Relaxed surfaces of BiV3O9 (C2/c)

Miller indices refer to the conventional cell with roughly a = 14.6 Å, b = 7.3 Å, c = 10.4 Å, beta = 125.5°. A slab's termination, or an adsorbate's site, needn't be the most stable one. Unless it was free, the lattice is the bulk crystal's, which may come from another functional.

A (100) slab (4 Bi, 36 O and 12 V atoms), relaxed in r2SCAN+rVV10 with the first 18 atoms held:
52
Lattice="7.4444 0 0 0 10.5114 0 0 0 26.6312" pbc="T T F"
O 3.122 3.405 11.413
O 4.322 8.66 11.413
V 6.693 0.905 11.612
V 0.752 6.16 11.612
O 0.178 2.223 11.984
O 7.267 7.479 11.984
O 0.904 5.193 12.951
O 6.541 10.448 12.951
Bi 1.861 3.103 13.316
Bi 5.583 8.359 13.316
O 2.819 1.014 13.68
O 4.626 6.27 13.68
O 3.544 3.984 14.647
O 3.9 9.24 14.647
V 2.97 0.046 15.019
V 4.474 5.302 15.019
O 0.6 2.802 15.218
O 6.844 8.058 15.218
O 0.899 0.258 7.642
O 6.915 4.816 7.638
Bi 1.523 2.199 7.68
O 7.317 8.407 8.541
V 0.78 9.614 8.989
O 2.997 1.857 9.123
O 0.133 2.719 9.123
V 6.691 4.224 9.094
O 4.362 7.056 9.257
O 4.966 3.814 9.412
O 2.365 9.038 9.404
V 4.022 2.633 10.275
O 7.375 5.258 10.308
V 3.414 7.837 10.263
O 0.024 10.465 10.37
O 5.081 1.484 11.025
O 2.326 6.634 11.058
O 6.048 4.829 15.573
O 1.359 9.979 15.606
O 3.746 0.998 16.261
O 3.653 6.205 16.323
V 7.136 3.625 16.368
V 0.3 8.83 16.357
O 6.087 2.425 17.227
O 1.244 7.648 17.219
O 0.639 4.406 17.374
V 2.968 7.238 17.538
O 3.855 8.743 17.508
O 6.719 9.605 17.508
V 4.502 1.849 17.642
O 3.595 3.056 18.091
O 4.621 0.693 18.989
O 3.193 6.647 18.993
Bi 5.245 9.263 18.952

A (100) slab (4 Bi, 36 O and 12 V atoms), relaxed in r2SCAN+rVV10 with the first 20 atoms held:
52
Lattice="7.4444 0 0 0 10.5114 0 0 0 25.6643" pbc="T T F"
O 0.178 2.223 10.653
O 7.267 7.479 10.653
O 0.904 5.193 11.619
O 6.541 10.448 11.619
Bi 1.861 3.103 11.984
Bi 5.583 8.359 11.984
O 2.819 1.014 12.349
O 4.626 6.27 12.349
O 3.544 3.984 13.316
O 3.9 9.24 13.316
V 2.97 0.046 13.687
V 4.474 5.302 13.687
O 0.6 2.802 13.886
O 6.844 8.058 13.886
O 6.077 4.771 14.2
O 1.367 10.027 14.2
O 3.722 0.951 15.002
V 7.098 3.579 15.002
O 3.722 6.207 15.002
V 0.347 8.835 15.002
O 0.978 0.01 6.601
O 6.467 5.265 6.601
O 4.826 3.443 7.806
O 2.618 8.699 7.806
V 5.635 5.048 7.912
V 1.809 10.303 7.912
O 2.995 1.132 8.017
O 4.45 6.388 8.017
V 4.177 2.155 8.811
V 3.268 7.411 8.811
O 5.485 1.096 9.295
O 6.736 5.113 9.287
O 1.959 6.352 9.295
O 0.708 10.369 9.287
O 3.502 2.862 10.098
O 3.942 8.118 10.098
V 6.956 0.772 10.255
V 0.488 6.028 10.255
O 6.057 2.448 15.789
O 1.387 7.704 15.789
O 0.63 4.336 16.114
O 6.815 9.592 16.114
V 4.416 1.932 16.326
V 3.028 7.188 16.326
O 3.439 3.281 16.611
O 4.006 8.536 16.611
O 4.523 1.052 17.651
O 2.921 6.308 17.651
O 1.051 1.792 17.763
O 6.393 7.048 17.763
Bi 1.711 3.606 17.929
Bi 5.733 8.862 17.929

A (111) slab (6 Bi, 54 O and 18 V atoms), relaxed in r2SCAN+rVV10 with the first 31 atoms held:
78
Lattice="8.2954 0 0 2.1142 12.7058 0 0 0 28.6536" pbc="T T F"
O 5.122 0.826 11.761
O 2.108 10.972 12.039
O 4.961 6.651 12.133
O 7.682 8.812 12.086
O 8.128 4.092 12.412
O 2.587 5.789 13.106
V 5.106 0.741 13.415
V 4.131 6.244 13.506
V 7.832 8.479 13.812
O 8.054 12.11 13.93
O 3.446 0.628 13.996
O 5.85 2.201 14.063
O 7.835 6.843 14.066
O 0.67 0.701 14.259
O 4.955 4.918 14.327
Bi 9.103 4.918 14.327
Bi 10.16 11.27 14.327
O 9.24 9.134 14.395
O 2.075 2.992 14.588
O 4.06 7.634 14.591
O 6.464 9.207 14.657
O 3.971 10.43 14.724
V 2.078 1.356 14.841
V 5.779 3.592 15.148
V 4.804 9.094 15.238
O 7.323 4.046 15.548
O 1.782 5.743 16.242
O 4.949 3.184 16.52
O 2.228 1.023 16.567
O 9.916 11.569 16.614
O 4.788 9.009 16.893
O 2.742 3.683 7.792
O 2.882 8.309 7.928
O 0.431 2.098 8.267
O 6.194 0.862 8.678
V 1.868 3.039 8.945
V 2.401 8.903 9.32
V 7.463 1.603 9.367
O 2.795 10.677 9.389
O 8.919 8.675 9.543
O 6.078 8.487 9.81
O 2.826 1.993 9.872
Bi 4.11 0.158 10.025
O 1.133 4.334 9.954
Bi 4.964 6.732 10.044
O 6.88 3.025 10.193
O 7.384 10.848 10.281
V 7.514 9.212 10.424
O 8.242 0.539 10.504
O 7.04 5.792 10.509
O 3.277 8.086 10.513
V 7.885 4.385 10.816
V 2.897 11.7 10.802
O 4.537 11.977 11.141
O 7.472 10.57 17.379
O 5.798 5.326 17.691
V 1.844 5.537 17.922
V 8.991 10.972 17.894
V 2.398 0.665 18.33
O 2.688 4.164 18.278
O 6.694 2.272 18.382
O 9.726 9.525 18.537
O 4.662 11.731 18.469
O 8.527 5.511 18.559
O 2.712 6.904 18.586
Bi 4.946 3.541 18.804
O 3.759 1.428 18.867
V 6.802 5.975 18.891
Bi 5.749 9.67 18.883
O 6.581 7.674 18.983
O 8.913 12.202 19.128
O 0.948 1.196 19.154
V 7.459 1.164 19.421
V 2.426 8.403 19.52
O 3.949 9.097 19.876
O 6.275 5.134 20.202
O 7.096 1.561 20.906
O 1.662 8.079 20.861

A (31-1) slab (6 Bi, 54 O and 18 V atoms), relaxed in r2SCAN+rVV10 with the first 35 atoms held:
78
Lattice="9.4237 0 0 -3.9827 12.2493 0 0 0 28.7599" pbc="T T F"
O 5.152 7.238 11.637
V -1.808 11.205 11.601
O -3.543 10.961 11.808
O 1.168 2.434 11.979
V 4.146 10.716 12.015
O 5.101 2.168 12.245
O 3.407 12.172 12.287
O 0.447 5.085 12.525
V 1.06 6.714 12.821
O 8.14 2.97 13.023
V 0.316 3.399 13.021
O -1.154 11.937 13.068
O 3.866 9.702 13.297
O 2.533 6.627 13.57
Bi 6.622 1.451 13.854
O -0.081 7.576 13.854
Bi 4.63 7.576 13.854
O -2.696 8.525 14.137
O 5.395 5.45 14.41
O 0.991 3.215 14.639
V -0.479 11.753 14.686
O 1.121 12.182 14.684
V -1.222 8.438 14.887
O -0.61 10.067 15.182
O 5.854 2.98 15.42
O 8.143 0.735 15.463
O 2.652 0.469 15.729
V 5.115 4.436 15.693
O 3.38 4.191 15.899
V 1.645 3.947 16.106
O 4.109 7.914 16.07
O -1.382 7.648 16.336
O 0.906 5.403 16.378
O 3.388 10.565 16.617
V 4 12.194 16.912
O 8.098 1.86 7.725
O 3.069 9.069 8.039
O 2.878 11.791 8.593
V 7.577 1.099 9.02
V 2.528 10.101 9.11
O 6.562 6.993 9.334
O 0.905 9.738 9.473
O 6.27 2.082 9.755
Bi 1.477 1.947 9.892
Bi -0.512 8.038 10.029
O 8.957 0.96 10.067
O 3.586 2.9 10.153
O 2.386 0.063 10.338
O 3.53 9.934 10.607
V 5.155 2.964 10.772
V 6.34 6.357 10.83
O 5.813 4.588 10.877
O -1.147 9.713 11.282
O 1.197 7.521 11.356
O -1.528 6.739 11.516
O 1.475 8.425 16.644
V 3.064 8.855 16.965
O 5.657 5.224 17.14
O 1.348 2.89 17.366
O 0.119 0.018 17.556
O 4.172 1.975 17.565
Bi 2.223 0.915 17.841
O 6.787 0.873 17.78
Bi 0.076 6.915 17.824
O -1.239 5.27 18.327
V 5.477 1.735 18.636
O 3.371 8.54 18.643
O -1.387 10.803 18.568
V 6.528 4.957 18.683
O 6.138 3.297 19.204
O -1.155 8.246 19.335
O 3.661 11.16 19.543
O 5.982 6.015 19.729
V -1.792 9.707 19.703
O 4.863 0.85 19.821
V 4.067 9.656 19.94
O 5.992 9.622 20.011
O 3.464 9.317 21.377
